Relaxed structures: amorphous Al80B20 oxynitride with 34% N

A learned potential made each cell by melting and quenching, and DFT then relaxed it at 0 K.

A cell of the glass, with its volume free (Al34B9N19O36), relaxed in r2SCAN+rVV10:
98
Lattice="10.2971 0 0 0 10.2971 0 0 0 10.2971" pbc="T T T"
O 4.591 7.971 0.33
Al 4.449 6.083 0.378
Al 2.824 8.505 0.468
O 3.399 10.256 0.65
Al 1.756 0.734 0.807
O 10.268 1.344 0.907
O 6.109 5.803 0.888
O 2.687 6.61 0.921
O 4.885 2.252 1.002
O 8.489 5.221 0.99
Al 10.106 5.794 1.143
O 1.294 9.253 1.058
Al 5 0.473 1.18
Al 9.986 8.641 1.228
Al 6.579 2.74 1.273
N 7.413 1.176 1.422
B 2.38 5.339 1.489
O 3.613 4.647 1.578
N 1.129 4.768 1.767
O 2.14 2.159 1.995
Al 3.738 2.95 2.14
Al 9.034 1.199 2.205
O 9.919 7.185 2.255
Al 7.43 5.548 2.428
N 6.522 3.915 2.659
N 9.383 9.733 2.678
Al 0.847 3.235 2.778
O 4.91 0.277 2.873
O 7.173 7.176 3.135
O 9.505 2.596 3.159
Al 8.245 8.55 3.502
O 8.94 5.263 3.661
B 0.007 9.455 3.805
B 4.395 0.855 3.943
O 4.064 2.349 3.858
B 6.749 3.434 3.876
Al 10.219 6.559 3.932
O 4.469 7.114 4.028
O 1.059 10.253 4.094
Al 5.996 7.722 4.439
O 6.942 9.344 4.369
N 1.543 6.17 4.595
N 9.794 8.289 4.625
N 0.945 3.665 4.674
Al 9.124 3.736 4.699
B 1.809 4.844 5.024
N 7.214 3.146 5.069
N 4.053 0.217 5.159
Al 3.29 6.549 5.152
Al 2.232 0.219 5.375
Al 3.509 2.908 5.572
B 0.8 2.581 5.728
N 3.111 4.68 5.738
Al 7.324 9.304 6.099
N 1.987 1.892 6.199
N 9.718 2.471 6.192
O 8.998 5.105 6.226
N 6.757 7.573 6.194
Al 10.273 8.778 6.342
O 1.666 9.254 6.499
Al 6.18 3.516 6.575
O 8.96 9.942 6.565
Al 4.95 0.767 6.679
O 6.701 0.51 6.803
O 6.051 5.226 6.778
Al 7.646 6.081 6.787
N 4.713 2.537 6.899
N 3.69 7.172 6.852
Al 8.421 1.293 6.998
Al 9.454 3.908 7.404
Al 5.394 6.842 7.545
Al 3.067 8.761 7.539
Al 3.231 5.289 7.622
O 7.659 3.144 7.671
O 3.722 0.141 7.847
O 10.035 7.844 7.798
Al 2.698 1.732 8.017
N 1.504 5.482 8.193
O 2.584 3.453 8.548
O 5.713 8.308 8.54
N 7.77 6.257 8.616
B 1.347 4.158 8.653
Al 1.072 7.069 8.738
N 0.037 3.586 8.944
O 4.507 5.699 8.913
N 8.417 1.362 8.977
B 7.692 2.618 8.969
Al 8.853 7.579 9.107
O 2.306 8.27 9.061
O 1.519 1.123 9.277
Al 10.219 1.889 9.535
B 5.424 8.67 9.77
O 7.088 3.404 9.929
Al 7.266 5.264 9.995
O 10.264 7.029 10.144
O 8.663 8.967 10.25
Al 7.688 0.17 10.253
O 5.976 9.87 10.252

A cell of the glass, with its volume free (Al34B8N18O36), relaxed in r2SCAN+rVV10:
96
Lattice="9.9704 0 0 0 9.9704 0 0 0 9.9704" pbc="T T T"
O 1.525 3.218 0.122
Al 6.527 6.697 0.28
O 8.267 0.411 0.406
O 1.632 6.082 0.384
Al 4.653 4.128 0.54
Al 6.4 9.827 0.482
B 8.095 1.847 0.574
Al 3.273 6.641 0.834
Al 9.075 8.788 0.841
Al 3.39 1.176 0.96
Al 1.062 4.513 1.088
O 6.225 4.843 1.091
N 9.175 4.831 1.307
O 4.407 2.62 1.444
N 4.846 0.159 1.479
N 8.201 7.18 1.462
O 1.986 0.793 1.831
N 7.352 2.174 1.816
N 3.749 5.136 1.921
B 9.115 6.184 1.857
N 5.56 7.3 1.948
Al 7.566 4.008 1.992
O 2.781 7.89 2.035
B 0.728 0.68 2.28
N 0.043 9.327 2.312
Al 5.613 1.635 2.368
Al 4.383 8.645 2.422
O 7.159 9.534 2.363
O 9.889 1.693 2.728
Al 5.413 5.654 2.775
Al 7.088 7.867 2.814
Al 8.352 0.793 2.883
O 1.642 4.316 2.851
Al 1.191 8.047 2.889
B 3.054 4.446 2.96
O 0.107 6.458 2.958
N 6.951 4.835 3.501
Al 0.439 4.979 4.025
O 5.213 1.924 4.099
N 3.742 3.941 4.181
O 4.437 8.944 4.15
B 3.836 2.398 4.278
O 7.626 1.145 4.469
N 2.823 1.493 4.473
O 9.017 3.909 4.472
O 4.705 6.197 4.462
O 1.719 8.356 4.526
B 7.83 4.884 4.57
O 6.973 7.737 4.597
B 4.446 4.949 4.976
Al 3.019 9.618 5.015
Al 8.625 2.309 5.326
O 1.221 5.622 5.46
Al 5.182 7.885 5.462
Al 6.094 1.249 5.636
B 7.796 7.176 5.612
N 8.029 5.759 5.651
O 0.046 1.595 5.895
Al 1.728 1.736 5.924
Al 1.863 7.274 5.954
O 4.784 4.689 6.295
O 3.499 7.93 6.262
O 5.853 9.502 6.314
O 2.458 0.229 6.587
O 7.328 2.417 6.576
O 4.755 1.934 6.742
N 8.255 7.833 6.808
N 2.036 3.123 7.149
Al 3.848 3.433 7.096
Al 1.301 4.788 7.131
O 5.521 7.034 7.201
O 0.961 8.055 7.237
Al 8.456 6.111 7.429
O 2.481 6.041 7.612
Al 6.868 8.768 7.611
O 8.133 0.111 7.75
Al 9.594 9.13 7.773
Al 3.845 7.196 7.946
Al 5.655 5.26 7.991
Al 7.692 1.716 8.173
N 9.933 5.356 8.225
Al 2.325 9.693 8.275
O 0.736 0.537 8.487
Al 4.766 1.806 8.536
N 4.738 3.711 8.717
Al 1.608 2.124 8.786
N 7.279 5.597 8.771
Al 1.075 6.923 8.804
N 3.197 1.135 9.122
O 6.205 1.064 9.066
O 2.794 8.149 9.057
O 9.773 8.145 9.349
Al 8.686 4.524 9.402
O 6.565 8.385 9.404
N 8.459 2.712 9.48
O 4.573 6.312 9.476

A cell of the glass, with its volume free (Al34B9N19O36), relaxed in r2SCAN+rVV10:
98
Lattice="10.0585 0 0 0 10.0585 0 0 0 10.0585" pbc="T T T"
O 2.263 6.238 0.014
Al 9.61 3.29 0.074
Al 3.233 9.31 0.443
Al 0.969 0.499 0.589
Al 3.838 2.564 0.563
Al 0.808 7.218 0.554
O 6.079 4.689 0.663
N 4.42 7.867 0.738
O 7.257 7.752 0.778
O 1.508 8.842 0.786
B 7.239 9.161 0.849
O 5.553 1.96 0.914
N 2.823 1.013 0.987
Al 3.576 6.258 1.355
N 3.264 4.201 1.458
O 9.772 6.538 1.725
O 9.929 3.57 1.794
O 6.455 9.488 1.958
O 0.08 0.889 2.118
Al 5.692 7.819 2.105
Al 5.718 4.382 2.372
Al 6.095 1.1 2.453
O 2.47 6.866 2.502
O 5.258 6.098 2.564
Al 2.969 0.957 2.803
B 9.022 7.097 2.772
Al 8.88 4.526 2.938
O 8.917 8.471 2.858
Al 0.342 2.394 3.104
O 7.226 3.771 3.059
Al 8.936 0.059 3.232
O 7.692 1.318 3.234
Al 2.915 3.956 3.258
O 2.081 2.352 3.436
O 2.578 9.466 3.539
N 4.634 1.03 3.571
N 8.433 6.142 3.638
O 5.091 8.108 3.776
N 4.625 3.999 3.964
O 1.593 4.861 4.069
Al 2.025 6.553 4.074
N 9.494 3.32 4.421
Al 5.026 6.295 4.403
Al 4.205 9.451 4.528
O 10.057 0.334 4.641
Al 7.682 2.836 4.61
O 0.81 7.614 4.827
Al 1.38 9.32 4.794
Al 4.737 2.391 4.899
O 3.418 6.601 5.155
Al 7.929 5.748 5.349
O 6.396 1.761 5.437
O 7.677 9.833 5.431
Al 0.561 4.424 5.5
B 6.484 0.353 5.617
N 6.279 6.359 5.807
O 7.353 4.085 5.912
B 9.986 7.306 5.938
N 5.362 9.576 6.017
N 2.515 9.771 6.117
Al 9.184 0.073 6.205
N 9.607 5.944 6.228
N 3.772 1.893 6.431
B 2.468 1.135 6.538
Al 5.885 7.88 6.669
N 9.654 8.453 6.739
N 1.776 4.654 6.893
Al 3.222 5.986 6.85
O 4.345 4.567 7.008
Al 6.123 4.699 7.139
N 1.549 1.812 7.345
Al 4.596 0.493 7.405
O 9.195 1.281 7.447
Al 2.952 3.31 7.374
O 1.924 7.129 7.526
O 4.491 7.102 7.603
Al 2.275 8.863 7.708
Al 0.604 5.803 7.898
B 0.35 1.538 8.033
O 6.203 0.782 8.215
B 9.975 8.369 8.16
N 6.672 8.351 8.334
O 6.066 3.414 8.597
O 0.763 9.413 8.567
O 7.125 5.485 8.684
N 3.73 9.497 8.694
B 6.906 9.717 8.763
N 9.681 7.226 9.024
Al 4.856 8.019 9.025
O 3.139 3.27 9.152
Al 7.804 7.064 9.22
O 0.493 4.528 9.336
O 0.287 1.762 9.517
Al 6.751 1.942 9.526
B 6.728 4.322 9.551
O 7.915 3.274 9.919
N 7.572 0.099 9.953
Al 2.167 4.49 10.009

A cell of the glass, with its volume free (Al34B8N18O36), relaxed in r2SCAN+rVV10:
96
Lattice="10.0476 0 0 0 10.0476 0 0 0 10.0476" pbc="T T T"
O 6.536 2.539 0.074
Al 0.687 9.809 0.058
Al 7.494 1.115 0.448
O 1.569 1.676 0.386
O 3.294 4.529 0.646
O 8.5 6.407 0.641
Al 6.718 6.459 0.616
Al 5.115 3.604 0.692
Al 1.581 4.873 0.864
O 3.948 9.989 1.031
O 6.008 5.013 1.365
Al 5.667 9.611 1.567
Al 2.646 2.264 1.7
O 4.343 2.488 1.746
O 1.217 9.217 1.652
N 6.166 7.801 1.828
O 1.073 6.205 1.907
O 3.604 7.526 1.922
O 7.127 0.651 2.176
Al 9.338 6.177 2.246
O 1.464 3.592 2.311
O 9.265 8.137 2.484
B 0.112 9.196 2.524
Al 2.976 9.441 2.537
B 4.869 7.601 2.672
Al 2.375 6.844 2.936
Al 6.175 5.395 3.066
Al 7.576 7.929 3.136
O 7.766 6.183 3.23
O 4.747 9.123 3.218
N 9.857 0.356 3.257
N 2.348 1.141 3.274
B 0.614 3.575 3.413
B 0.903 1.177 3.586
N 9.6 4.518 3.58
Al 8.058 0.573 3.699
N 4.959 6.533 3.736
O 2.096 8.432 3.808
O 6.409 3.936 4.004
B 2.472 2.291 4.275
N 0.867 2.447 4.434
Al 8.106 3.686 4.436
O 2.192 6.073 4.498
N 7.442 9.086 4.558
N 3.325 3.264 4.732
O 7.939 1.952 4.833
Al 5.541 9.201 4.842
O 5.316 0.797 5.176
Al 5.04 3.654 5.156
B 4.882 6.599 5.193
N 9.77 7.302 5.287
Al 1.494 7.641 5.264
Al 9.874 5.523 5.363
Al 2.821 4.819 5.594
N 4.95 7.847 5.876
Al 6.585 1.5 6.04
O 8.526 4.46 5.983
N 4.715 5.327 5.977
Al 8.722 8.629 5.968
Al 0.469 1.977 6.327
O 1.201 4.891 6.357
N 9.903 0.164 6.574
O 5.749 2.947 6.551
N 2.115 1.551 7.049
N 2.096 8.057 6.961
B 8.5 3.871 7.303
Al 1.6 9.857 7.262
Al 3.928 7.866 7.352
N 7.023 1.083 7.744
N 9.667 3.06 7.663
N 7.932 8.589 7.71
Al 5.766 5.489 7.813
B 2.936 2.339 7.879
Al 8.693 0.277 7.99
O 7.37 4.146 7.988
O 9.699 6.114 8.003
O 2.597 3.715 8.065
Al 0.763 4.62 8.132
Al 6.145 2.719 8.34
O 4.25 6.44 8.325
Al 1.061 7.259 8.339
O 4.61 9.207 8.285
Al 6.371 9.429 8.278
O 4.016 1.832 8.645
O 5.094 4.187 8.923
O 6.767 6.553 8.901
Al 8.548 7.182 8.886
Al 3.454 5.025 9.002
O 2.068 9.671 9.002
O 1.852 5.884 9.128
O 0.021 8.263 9.346
Al 3.685 0.237 9.366
Al 0.17 2.391 9.508
N 9.2 0.863 9.747
O 0.371 4.071 9.914
O 6.466 9.798 10.014

A cell of the glass, with its volume free (Al34B9N19O36), relaxed in r2SCAN+rVV10:
98
Lattice="10.1405 0 0 0 10.1405 0 0 0 10.1405" pbc="T T T"
Al 1.906 1.186 0.122
Al 2.247 5.873 0.123
O 8.536 6.108 0.127
N 10.092 8.304 0.123
N 2.311 9.545 0.387
N 0.053 0.968 0.511
N 4.248 2.109 0.49
B 3.295 3.207 0.515
B 3.436 8.731 0.518
O 4.712 9.106 0.506
Al 8.678 9.485 0.507
B 7.325 6.776 0.655
O 3.165 7.288 0.831
O 2.023 2.805 1.019
O 6.318 5.914 0.96
N 7.409 8.165 0.968
Al 9.741 6.871 1.262
N 0.91 5.54 1.395
Al 0.54 3.676 1.556
Al 5.898 8.897 1.736
B 10.127 0.669 1.895
Al 5.124 1.932 2.068
O 9.014 9.952 2.24
O 6.389 3.242 2.412
Al 5.949 5.022 2.386
Al 3.664 6.888 2.509
O 5.905 0.404 2.553
O 4.16 5.122 2.638
O 9.452 3.21 2.755
O 0.861 0.978 2.858
O 5.094 7.815 2.917
N 9.48 6.947 3.068
Al 1.003 5.931 3.338
Al 7.857 2.897 3.422
O 1.561 4.042 3.42
O 3.98 2.297 3.5
Al 8.902 8.665 3.504
Al 3.295 3.964 3.699
N 2.399 7.085 3.808
N 6.656 5.713 3.953
Al 6.542 0.25 4.282
Al 8.622 5.939 4.396
Al 6.06 7.415 4.435
N 7.303 8.774 4.388
O 7.656 1.549 4.476
Al 0.017 3.633 4.519
Al 0.662 0.648 4.558
Al 3.603 1.089 4.826
N 8.257 4.124 4.78
O 2.321 10.027 4.765
B 6.88 4.571 4.883
Al 1.542 8.368 4.914
N 10.013 9.154 4.928
O 0.312 5.396 5.047
O 5.051 0.206 5.272
O 3.489 4.831 5.252
Al 3.318 6.601 5.423
N 0.236 2.121 5.541
O 5.974 3.966 5.699
O 8.248 6.929 5.793
N 4.876 7.438 5.852
O 3.056 2.156 6.084
Al 8.56 8.759 6.091
N 1.883 7.253 6.475
Al 8.744 1.816 6.558
Al 3.511 3.762 6.646
O 7.915 0.2 6.749
Al 4.817 9.312 6.773
Al 0.939 5.627 7.019
Al 1.395 2.244 7.155
O 1.808 4.05 7.154
Al 6.428 3.867 7.405
O 3.238 9.118 7.42
Al 8.235 6.468 7.463
Al 5.408 6.853 7.536
B 2.136 8.347 7.455
O 9.394 5.181 7.625
O 7.715 2.748 7.741
O 6.711 5.648 7.767
O 5.32 0.681 7.938
O 10.013 1.701 7.941
N 8.805 8.121 7.932
O 6.072 8.481 7.858
N 4.696 3.592 8.084
Al 6.913 10.047 8.212
O 4.116 5.993 8.352
N 1.138 8.675 8.422
O 2.47 1.706 8.61
B 9.939 8.231 8.706
Al 4.296 1.833 8.776
B 4.165 4.712 8.908
O 1.13 5.893 8.913
Al 9.129 1.902 9.428
Al 9.734 5.07 9.369
O 7.822 0.547 9.6
B 1.239 8.915 9.838
O 9.61 3.514 10.13
N 3.442 4.499 10.104

A cell of the glass, with its volume free (Al34B8N18O36), relaxed in r2SCAN+rVV10:
96
Lattice="9.9517 0 0 0 9.9517 0 0 0 9.9517" pbc="T T T"
O 8.757 5.431 0.375
Al 5.999 8.268 0.476
N 0.322 0.554 0.583
Al 7.99 3.812 0.736
O 3.133 1.732 0.825
Al 5.373 4.911 0.753
B 1.54 6.884 0.781
O 2.192 8.182 0.872
N 7.855 8.355 1.006
Al 0.897 2.283 1.333
N 5.823 6.625 1.439
O 5.303 9.614 1.371
Al 7.775 6.571 1.468
N 1.846 3.904 1.753
O 6.615 4.008 1.772
Al 4.044 0.773 1.952
O 9.214 3.269 2.011
O 1.054 6.483 1.965
Al 9.603 9.892 2.268
Al 0.267 4.901 2.432
N 4.266 4.395 2.518
Al 6.431 0.222 2.657
B 2.948 3.799 2.685
Al 2.245 8.285 2.741
O 5.345 1.671 2.774
O 8.578 5.793 2.862
Al 4.728 6.17 2.935
O 0.626 1.432 2.998
Al 5.719 3.345 3.144
N 8.118 0.482 3.244
O 0.56 8.691 3.251
N 3.137 9.868 3.314
Al 8.751 2.223 3.483
O 3.292 7.055 3.575
N 2.669 3.039 3.948
Al 2.097 1.266 4.051
O 7.212 3.107 4.081
O 5.89 9.228 4.06
O 0.58 4.498 4.158
O 5.889 5.815 4.26
Al 7.655 6.046 4.315
B 1.649 3.742 4.629
O 8.09 7.722 4.589
Al 9.853 8.038 4.761
Al 4.331 9.51 4.825
Al 7.447 9.373 5.03
O 9.219 2.368 5.205
Al 2.744 6.898 5.433
O 1.576 0.698 5.637
N 0.928 6.815 5.58
Al 7.755 3.309 5.745
Al 5.348 5.145 5.856
N 8.146 5.13 5.862
O 9.237 9.419 5.882
O 4.021 0.894 6.02
O 1.648 3.819 6.012
Al 0.194 5.161 6.016
N 5.104 3.372 6.09
O 3.622 5.504 6.089
N 3.688 8.326 6.089
Al 9.944 1.15 6.232
Al 3.353 3.746 6.629
N 6.582 9.847 6.588
Al 5.563 1.566 6.676
O 6.227 6.392 6.843
B 7.667 6.144 6.882
Al 2.635 9.732 6.872
O 7.263 2.433 7.134
Al 4.954 7.786 7.415
Al 9.41 8.463 7.509
N 8.617 6.832 7.634
O 1.127 8.972 7.704
N 0.037 1.927 7.83
O 0.056 4.516 7.805
B 6.879 9.377 7.957
B 0.272 3.204 8.319
O 2.926 3.287 8.37
O 3.69 7.104 8.438
O 5.219 1.772 8.521
O 2.867 0.248 8.617
N 8.27 9.503 8.626
Al 6.6 2.821 8.677
N 5.913 8.634 8.668
Al 9.726 6.053 8.906
Al 3.568 1.756 9.068
Al 9.086 1.126 9.187
B 3.123 6.209 9.173
O 6.437 4.385 9.348
N 1.655 6.053 9.52
Al 1.455 9.325 9.471
O 9.846 7.933 9.587
O 0.64 3.296 9.686
O 7.874 2.27 9.808
B 8.597 8.601 9.791
Al 2.205 4.231 9.904
O 3.8 5.177 9.852
